Relaxed crystal structures

PtS2 (P-3m1), relaxed in r2SCAN+rVV10:
{"group": "P-3m1", "cell": {"a": 3.552, "c": 5.127}, "sites": [["Pt", "1a", 0, 0, 0], ["S", "2d", "1/3", "2/3", 0.2391]]}

TeS2 (P-3m1), relaxed in HSE06+D3:
{"group": "P-3m1", "cell": {"a": 3.744, "c": 5.651}, "sites": [["Te", "1a", 0, 0, 0], ["S", "2d", "1/3", "2/3", 0.2703]]}

Tl2S (P-3m1), relaxed in HSE06+D3:
{"group": "P-3m1", "cell": {"a": 4.177, "c": 5.75}, "sites": [["S", "1a", 0, 0, 0], ["Tl", "2d", "1/3", "2/3", 0.2787]]}

Cu2S (P-3m1), relaxed in HSE06+D3:
{"group": "P-3m1", "cell": {"a": 3.748, "c": 3.36}, "sites": [["S", "1a", 0, 0, 0], ["Cu", "2d", "1/3", "2/3", 0.2598]]}
